Relaxed structures from a DFT study of these cases:
- Co (P63/mmc)
- pseudomorphic Co on Mo(100)

They can include metastable forms and reference structures, such as a clean host or a free molecule. Learned potentials proposed many of the starting structures, and made any amorphous part.

Whole layers (CoMo10), relaxed in PBEsol with the first 2 atoms held:
11
Lattice="3.1296 0 0 0 3.1296 0 0 0 35.9426" pbc="T T F"
Mo 0 0 1.991
Mo 1.565 1.565 3.556
Mo 0 0 5.093
Mo 1.565 1.565 6.673
Mo 0 0 8.227
Mo 1.566 1.566 9.799
Mo 0.001 0.001 11.347
Mo 1.566 1.566 12.939
Mo 0.002 0.002 14.484
Mo 1.566 1.566 16.08
Co 0.001 0.001 17.11

Whole layers (CoMo10), relaxed in rev-vdW-DF2 with the first 2 atoms held:
11
Lattice="3.1486 0 0 0 3.1486 0 0 0 36.161" pbc="T T F"
Mo 0 0 2.003
Mo 1.574 1.574 3.578
Mo 0 0 5.127
Mo 1.574 1.574 6.715
Mo 0 0 8.28
Mo 1.575 1.575 9.861
Mo 0.001 0.001 11.419
Mo 1.575 1.575 13.021
Mo 0.001 0.001 14.576
Mo 1.575 1.575 16.182
Co 0.001 0.001 17.228

Whole layers (CoMo10, net moment 1.7 μB), relaxed in RPBE with the first 2 atoms held:
11
Lattice="3.1749 0 0 0 3.1749 0 0 0 36.4628" pbc="T T F"
Mo 0 0 2.02
Mo 1.587 1.587 3.608
Mo 0 0 5.173
Mo 1.588 1.588 6.77
Mo 0 0 8.349
Mo 1.588 1.588 9.944
Mo 0 0 11.517
Mo 1.588 1.588 13.133
Mo 0 0 14.692
Mo 1.588 1.588 16.292
Co 0 0 17.502

Whole layers (CoMo10), relaxed in RPBE with the first 2 atoms held:
11
Lattice="3.1749 0 0 0 3.1749 0 0 0 36.4628" pbc="T T F"
Mo 0 0 2.02
Mo 1.587 1.587 3.608
Mo 0 0 5.171
Mo 1.588 1.587 6.771
Mo 0 0 8.349
Mo 1.588 1.587 9.944
Mo 0 0 11.515
Mo 1.588 1.587 13.129
Mo 0.001 0 14.698
Mo 1.588 1.587 16.314
Co 0.001 0 17.382

Whole layers (CoMo10, net moment 3.1 μB), relaxed in r2SCAN+rVV10 with the first 2 atoms held:
11
Lattice="3.1433 0 0 0 3.1433 0 0 0 36.1" pbc="T T F"
Mo 0 0 2
Mo 1.572 1.572 3.572
Mo 3.143 3.143 5.12
Mo 1.571 1.571 6.704
Mo 3.142 3.142 8.269
Mo 1.57 1.57 9.849
Mo 3.141 3.141 11.408
Mo 1.568 1.568 13.007
Mo 3.14 3.14 14.543
Mo 1.567 1.567 16.142
Co 3.139 3.139 17.372

Whole layers (Co2Mo10, net moment 5.3 μB), relaxed in r2SCAN+rVV10 with the first 2 atoms held:
12
Lattice="3.1433 0 0 0 3.1433 0 0 0 36.1" pbc="T T F"
Mo 0 0 2
Mo 1.572 1.572 3.572
Mo 0 0 5.127
Mo 1.572 1.572 6.701
Mo 0 0 8.276
Mo 1.572 1.572 9.841
Mo 0 0 11.423
Mo 1.572 1.572 12.99
Mo 0.001 0.001 14.566
Mo 1.572 1.572 16.098
Co 0.001 0.001 17.565
Co 1.575 1.575 18.537

Whole layers (Co2Mo10, net moment 3.3 μB), relaxed in PBEsol with the first 2 atoms held:
12
Lattice="3.1296 0 0 0 3.1296 0 0 0 35.9426" pbc="T T F"
Mo 0 0 1.991
Mo 1.565 1.565 3.556
Mo 0 0 5.097
Mo 1.565 1.565 6.672
Mo 0 0 8.23
Mo 1.565 1.565 9.796
Mo 0.001 0.001 11.358
Mo 1.565 1.565 12.936
Mo 0.001 0.001 14.489
Mo 1.565 1.565 16.04
Co 0.001 0.001 17.443
Co 1.565 1.565 18.398

Whole layers (Co2Mo10, net moment 3.4 μB), relaxed in rev-vdW-DF2 with the first 2 atoms held:
12
Lattice="3.1486 0 0 0 3.1486 0 0 0 36.161" pbc="T T F"
Mo 0 0 2.003
Mo 1.574 1.574 3.578
Mo 0 0 5.132
Mo 1.574 1.574 6.713
Mo 3.148 3.148 8.284
Mo 1.573 1.573 9.854
Mo 3.147 3.147 11.433
Mo 1.573 1.573 13.013
Mo 3.147 3.147 14.583
Mo 1.572 1.572 16.131
Co 3.147 3.147 17.562
Co 1.572 1.572 18.525

Whole layers (Co2Mo10, net moment 3.8 μB), relaxed in RPBE with the first 2 atoms held:
12
Lattice="3.1749 0 0 0 3.1749 0 0 0 36.4628" pbc="T T F"
Mo 0 0 2.02
Mo 1.587 1.587 3.608
Mo 0 0 5.177
Mo 1.587 1.587 6.769
Mo 0 0 8.355
Mo 1.587 1.587 9.937
Mo 0 0 11.531
Mo 1.587 1.587 13.121
Mo 0 0 14.707
Mo 1.587 1.587 16.258
Co 0 0 17.728
Co 1.588 1.588 18.709

Whole layers (Co3Mo10, net moment 3.7 μB), relaxed in PBEsol with the first 2 atoms held:
13
Lattice="3.1296 0 0 0 3.1296 0 0 0 35.9426" pbc="T T F"
Mo 0 0 1.991
Mo 1.565 1.565 3.556
Mo 0 0 5.093
Mo 1.565 1.565 6.675
Mo 0 0 8.227
Mo 1.565 1.565 9.803
Mo 0 0 11.348
Mo 1.565 1.565 12.943
Mo 0 0 14.484
Mo 1.565 1.565 16.089
Co 0 0 17.247
Co 1.565 1.565 18.622
Co 0 0 19.567

Whole layers (Co3Mo10, net moment 3.7 μB), relaxed in rev-vdW-DF2 with the first 2 atoms held:
13
Lattice="3.1486 0 0 0 3.1486 0 0 0 36.161" pbc="T T F"
Mo 0 0 2.003
Mo 1.574 1.574 3.578
Mo 3.148 3.148 5.127
Mo 1.572 1.572 6.716
Mo 3.146 3.146 8.279
Mo 1.571 1.571 9.863
Mo 3.144 3.144 11.419
Mo 1.569 1.569 13.023
Mo 3.142 3.142 14.573
Mo 1.567 1.567 16.188
Co 3.14 3.14 17.352
Co 1.566 1.566 18.747
Co 3.14 3.14 19.702

Whole layers (Co3Mo10, net moment 5.7 μB), relaxed in RPBE with the first 2 atoms held:
13
Lattice="3.1749 0 0 0 3.1749 0 0 0 36.4628" pbc="T T F"
Mo 0 0 2.02
Mo 1.587 1.587 3.608
Mo 3.174 3.174 5.178
Mo 1.587 1.587 6.769
Mo 3.174 3.174 8.356
Mo 1.587 1.587 9.94
Mo 0.001 0.001 11.529
Mo 1.589 1.589 13.124
Mo 0.002 0.002 14.707
Mo 1.589 1.589 16.262
Co 0.002 0.002 17.623
Co 1.589 1.589 18.985
Co 0.002 0.002 19.976

Whole layers (Co3Mo10, net moment 7.4 μB), relaxed in r2SCAN+rVV10 with the first 2 atoms held:
13
Lattice="3.1433 0 0 0 3.1433 0 0 0 36.1" pbc="T T F"
Mo 0 0 2
Mo 1.572 1.572 3.572
Mo 0 3.142 5.127
Mo 1.572 1.57 6.702
Mo 0.001 3.141 8.278
Mo 1.572 1.569 9.841
Mo 0.001 3.14 11.425
Mo 1.573 1.568 12.99
Mo 0.001 3.139 14.568
Mo 1.573 1.567 16.096
Co 0.001 3.139 17.497
Co 1.573 1.567 18.81
Co 0.001 3.138 19.809

Whole layers (CoMo10, net moment 2.6 μB), relaxed in r2SCAN+rVV10 with the first 2 atoms held:
11
Lattice="3.1433 0 0 0 3.1433 0 0 0 36.1" pbc="T T F"
Mo 0 0 2
Mo 1.572 1.572 3.572
Mo 0.001 0.001 5.124
Mo 1.573 1.573 6.703
Mo 0.002 0.002 8.277
Mo 1.574 1.574 9.85
Mo 0.002 0.002 11.41
Mo 1.574 1.574 12.99
Mo 0.003 0.003 14.558
Co 1.575 1.575 15.954
Mo 0.003 0.003 17.073

Whole layers (CoMo10), relaxed in PBEsol with the first 2 atoms held:
11
Lattice="3.1296 0 0 0 3.1296 0 0 0 35.9426" pbc="T T F"
Mo 0 0 1.991
Mo 1.565 1.565 3.556
Mo 0 0 5.102
Mo 1.565 1.565 6.666
Mo 0 0 8.239
Mo 1.565 1.565 9.798
Mo 0 0 11.367
Mo 1.565 1.565 12.915
Mo 0 0 14.496
Co 1.565 1.565 15.905
Mo 0 0 16.92

Whole layers (CoMo10), relaxed in rev-vdW-DF2 with the first 2 atoms held:
11
Lattice="3.1486 0 0 0 3.1486 0 0 0 36.161" pbc="T T F"
Mo 0 0 2.003
Mo 1.574 1.574 3.578
Mo 0 0 5.136
Mo 1.574 1.574 6.708
Mo 0 0 8.291
Mo 1.574 1.574 9.859
Mo 0 0 11.438
Mo 1.575 1.575 12.996
Mo 0 0 14.585
Co 1.574 1.574 16.009
Mo 0 0 17.027

Whole layers (CoMo10), relaxed in RPBE with the first 2 atoms held:
11
Lattice="3.1749 0 0 0 3.1749 0 0 0 36.4628" pbc="T T F"
Mo 0 0 2.02
Mo 1.587 1.587 3.608
Mo 0.001 0.001 5.18
Mo 1.589 1.589 6.765
Mo 0.002 0.002 8.36
Mo 1.59 1.59 9.942
Mo 0.004 0.004 11.534
Mo 1.591 1.591 13.106
Mo 0.004 0.004 14.71
Co 1.591 1.591 16.149
Mo 0.004 0.004 17.167
